Relaxed surfaces of MgSiN2 (I-42d)

Miller indices refer to the conventional cell with roughly a = 4.6 Å, c = 8.1 Å. A slab's termination, or an adsorbate's site, needn't be the most stable one. Unless it was free, the lattice is the bulk crystal's, which may come from another functional.

A (110) slab (8 Mg, 16 N and 8 Si atoms), relaxed in r2SCAN+rVV10:
32
Lattice="5.1464 0 0 -1.0527 5.0376 0 0 0 26.0836" pbc="T T F"
N 2.398 4.525 7.17
Mg 2.042 2.56 7.348
Si 4.902 0.07 7.637
N 0.196 1.696 7.596
N -0.373 4.227 8.785
Mg 2.524 0.018 8.942
Si -0.499 2.497 8.979
N 2.978 2.036 9.179
N 0.4 2.043 10.415
Si 2.073 2.519 10.6
Mg -1.046 5.035 10.635
N 2.177 4.254 10.795
N 2.724 1.734 12.023
Si 2.594 0.001 12.221
Mg -0.497 2.518 12.237
N -0.129 4.565 12.44
N 2.445 4.565 13.644
Mg 2.076 2.518 13.846
Si 0.021 0.001 13.862
N 0.151 1.734 14.061
N -0.396 4.254 15.289
Mg 1.527 5.035 15.449
Si -0.5 2.519 15.484
N 2.973 2.043 15.669
N 0.405 2.036 16.905
Mg 5.098 0.018 17.142
Si 2.074 2.497 17.105
N 2.2 4.227 17.299
Si 2.329 0.07 18.446
N 2.769 1.696 18.488
Mg -0.531 2.56 18.736
N -0.175 4.525 18.913

A (102) slab (14 Mg, 28 N and 14 Si atoms), relaxed in r2SCAN+rVV10:
56
Lattice="4.59 0 0 0 12.1688 0 0 0 23.734" pbc="T T F"
N 3.562 1.643 7.155
N 3.184 10.572 7.332
Mg 4.467 12.052 7.313
N 3.812 4.491 7.365
Mg 4.467 9.076 7.383
N 3.475 7.325 7.544
Si 4.402 2.934 7.629
Si 4.425 5.987 7.69
Mg 2.321 1.229 8.741
N 1.197 6.069 8.668
Mg 2.3 4.347 8.839
Si 2.3 7.436 8.821
N 1.405 8.902 8.811
Si 2.323 10.434 8.77
N 0.952 2.841 8.902
N 1.138 11.731 9.002
N 3.407 10.458 10.199
N 3.174 7.193 10.335
Si 4.586 11.739 10.341
N 3.742 1.115 10.355
Si 0.035 2.602 10.402
Mg 0.028 5.694 10.445
Mg 0.002 8.769 10.355
N 3.49 3.939 10.56
N 1.173 2.63 11.715
Mg 2.302 0.855 11.838
Si 2.331 3.916 11.878
N 1.488 5.454 11.867
Si 2.331 6.991 11.856
Mg 2.302 10.053 11.896
N 0.848 11.538 11.867
N 1.173 8.278 12.019
N 3.49 6.968 13.174
Mg 0.028 5.213 13.289
Si 0.035 8.306 13.332
Mg 0.002 2.138 13.379
N 3.174 3.714 13.399
N 3.742 9.792 13.379
Si 4.586 11.337 13.393
N 3.407 0.45 13.535
N 1.138 11.345 14.732
N 0.952 8.066 14.832
N 1.405 2.006 14.923
Si 2.3 3.471 14.913
Mg 2.3 6.561 14.895
Si 2.323 0.474 14.964
Mg 2.321 9.678 14.993
N 1.197 4.838 15.067
Si 4.425 4.921 16.044
Si 4.402 7.974 16.105
N 3.475 3.582 16.19
N 3.184 0.335 16.402
Mg 4.467 1.832 16.351
N 3.812 6.417 16.369
Mg 4.467 11.024 16.421
N 3.562 9.265 16.579

A (101) slab (12 Mg, 24 N and 12 Si atoms), relaxed in r2SCAN+rVV10:
48
Lattice="4.59 0 0 0 9.2127 0 0 0 26.2593" pbc="T T F"
N 3.14 8.003 7.215
Mg 2.891 0.794 7.419
Mg 4.468 6.618 7.653
N 3.492 4.837 8.406
N 1.253 0.235 8.52
Si 2.285 8.054 8.668
Si 4.401 3.546 8.923
N 3.783 1.99 8.971
N 1.381 6.628 9.146
Si 2.276 5.23 9.603
Si 0.052 0.54 9.651
N 1.181 3.857 9.849
N 3.438 8.528 9.983
Mg 2.266 2.16 10.468
Mg 4.551 6.929 10.653
N 3.115 5.478 11.14
N 0.819 0.91 11.172
Mg 4.561 4.043 11.681
Mg 2.25 8.661 11.655
N 3.382 2.464 12.34
N 1.099 7.068 12.379
Si 4.537 1.177 12.637
Si 2.252 5.789 12.65
N 1.394 4.345 13.13
N 3.682 8.951 13.13
Si 2.252 2.901 13.609
Si 4.537 7.513 13.622
N 1.099 1.622 13.88
N 3.382 6.226 13.919
Mg 2.25 0.029 14.604
Mg 4.561 4.647 14.579
N 3.115 3.212 15.12
N 0.819 7.78 15.087
Mg 4.551 1.761 15.606
Mg 2.266 6.53 15.792
N 3.438 0.162 16.276
N 1.181 4.833 16.411
Si 0.052 8.15 16.608
Si 2.276 3.46 16.656
N 1.381 2.062 17.114
Si 4.401 5.144 17.336
N 3.783 6.7 17.288
Si 2.285 0.636 17.591
N 1.253 8.455 17.739
N 3.492 3.853 17.853
Mg 4.468 2.072 18.606
Mg 2.891 7.896 18.84
N 3.14 0.687 19.044
